Relaxed structures: I4/mmm WSi2(001) on Fm-3m ZrN(100)

5 cells of WSi2(001) on 5 of ZrN(100), with [1-20] along [01-3]; the film is strained by +1.1% and +1.1% in the plane and −0.2% along its normal. The learned potential PET-MAD placed the film on the substrate, for up to three pairs of terminations. DFT then relaxed up to 6 Å on each side of the interface, with the rest of the substrate held and the rest of the film rigid, and the same atoms of each slab alone.

The interface (30 N, 30 Si, 15 W and 30 Zr atoms), relaxed in r2SCAN+rVV10:
105
Lattice="3.2387 6.4773 0 -6.4773 3.2387 0 0 0 38.4" pbc="T T F"
N -6.473 3.24 7.035
N -3.234 3.24 7.035
N 0.004 3.24 7.035
N -3.234 6.478 7.035
N 0.004 6.478 7.035
Zr -1.618 1.62 7.238
Zr -4.856 4.858 7.238
Zr -1.618 4.858 7.238
Zr 1.621 4.858 7.238
Zr -1.618 8.097 7.238
N -1.617 1.619 9.39
Zr -3.239 3.237 9.423
Zr -0.001 3.237 9.423
N -4.856 4.857 9.39
N -1.617 4.857 9.39
N 1.621 4.857 9.39
Zr -3.239 6.476 9.423
Zr 0 6.476 9.423
Zr 3.238 6.476 9.423
N -1.617 8.096 9.39
N 0 0 11.699
Zr -1.619 1.619 11.699
N -3.239 3.239 11.699
N 0 3.239 11.699
Zr -4.858 4.858 11.699
Zr -1.619 4.858 11.699
Zr 1.619 4.858 11.699
N -3.239 6.477 11.699
N 0 6.477 11.699
Zr -1.619 8.097 11.699
Zr 0 0 13.989
N -1.619 1.619 13.989
Zr -3.239 3.239 13.989
Zr 0 3.239 13.989
N -4.858 4.858 13.989
N -1.619 4.858 13.989
N 1.619 4.858 13.989
Zr -3.239 6.477 13.989
Zr 0 6.477 13.989
N -1.619 8.097 13.989
N 0.001 0 16.27
Zr -1.645 1.632 16.302
Zr 1.607 4.832 16.302
Zr -4.845 4.883 16.302
Zr -1.62 4.858 16.307
Zr -1.594 8.083 16.303
N -3.247 3.245 16.372
N -0.007 3.23 16.371
N -3.232 6.486 16.372
N 0.009 6.47 16.371
N -1.633 1.555 18.471
N 1.684 4.844 18.47
N -4.92 4.871 18.472
N -1.618 4.857 18.519
Zr 3.239 6.476 18.508
N -1.606 8.159 18.47
Zr -0.053 3.216 18.821
Zr -3.259 3.292 18.825
Zr 0.022 6.423 18.82
Zr -3.184 6.497 18.826
Si -1.894 2.546 21.147
Si 0.695 4.563 21.145
Si -3.912 5.131 21.148
Si -1.326 7.152 21.146
Si -3.227 9.703 21.141
W 0.324 2.283 22.381
W -4.173 2.913 22.38
W 0.954 6.781 22.379
W -3.543 7.411 22.378
W -1.608 4.848 22.468
Si -3.229 9.706 23.638
Si -1.945 2.585 23.662
Si 0.654 4.511 23.662
Si -3.872 5.183 23.663
Si -1.273 7.11 23.662
Si 0.333 2.255 24.966
Si -4.202 2.906 24.966
Si -1.609 4.847 24.977
Si 0.984 6.789 24.966
Si -3.551 7.44 24.966
W -1.933 2.581 26.268
W 0.658 4.524 26.268
W -3.876 5.172 26.268
W -1.285 7.115 26.268
W -3.228 9.706 26.268
Si 0.335 2.255 27.548
Si -4.2 2.903 27.548
Si -1.609 4.846 27.548
Si 0.982 6.789 27.548
Si -3.552 7.437 27.548
Si -1.93 2.579 28.846
Si 0.66 4.522 28.846
Si -3.874 5.17 28.846
Si -1.283 7.113 28.846
Si -3.226 9.704 28.846
W 0.335 2.257 30.101
W -4.199 2.904 30.101
W -1.608 4.848 30.101
W 0.983 6.791 30.101
W -3.551 7.439 30.101
Si -1.93 2.579 31.349
Si 0.661 4.522 31.349
Si -3.873 5.17 31.349
Si -1.282 7.113 31.349
Si -3.225 9.704 31.349

The strained slab of I4/mmm WSi2(001) alone (30 Si and 15 W atoms), relaxed in r2SCAN+rVV10:
45
Lattice="3.2387 6.4773 0 -6.4773 3.2387 0 0 0 24" pbc="T T F"
Si -1.932 2.58 6.934
Si 0.659 4.523 6.934
Si -3.875 5.171 6.934
Si -1.284 7.114 6.933
Si -3.228 9.705 6.934
W 0.335 2.256 8.138
W -4.199 2.904 8.138
W -1.608 4.847 8.138
W 0.983 6.79 8.138
W -3.552 7.438 8.138
Si -1.932 2.58 9.419
Si 0.659 4.523 9.419
Si -3.876 5.171 9.419
Si -1.285 7.114 9.419
Si -3.228 9.705 9.419
Si 0.334 2.256 10.714
Si -4.2 2.904 10.714
Si -1.609 4.847 10.714
Si 0.982 6.79 10.714
Si -3.552 7.438 10.714
W -1.933 2.58 12.001
W 0.658 4.523 12.001
W -3.876 5.171 12.001
W -1.285 7.114 12.001
W -3.228 9.705 12.001
Si 0.335 2.255 13.281
Si -4.199 2.902 13.281
Si -1.608 4.846 13.281
Si 0.982 6.789 13.281
Si -3.552 7.436 13.281
Si -1.93 2.578 14.578
Si 0.661 4.521 14.578
Si -3.873 5.169 14.578
Si -1.282 7.112 14.578
Si -3.226 9.703 14.578
W 0.336 2.256 15.833
W -4.199 2.904 15.833
W -1.608 4.847 15.833
W 0.983 6.79 15.833
W -3.551 7.438 15.833
Si -1.93 2.579 17.081
Si 0.661 4.522 17.081
Si -3.873 5.17 17.081
Si -1.282 7.113 17.081
Si -3.225 9.704 17.081
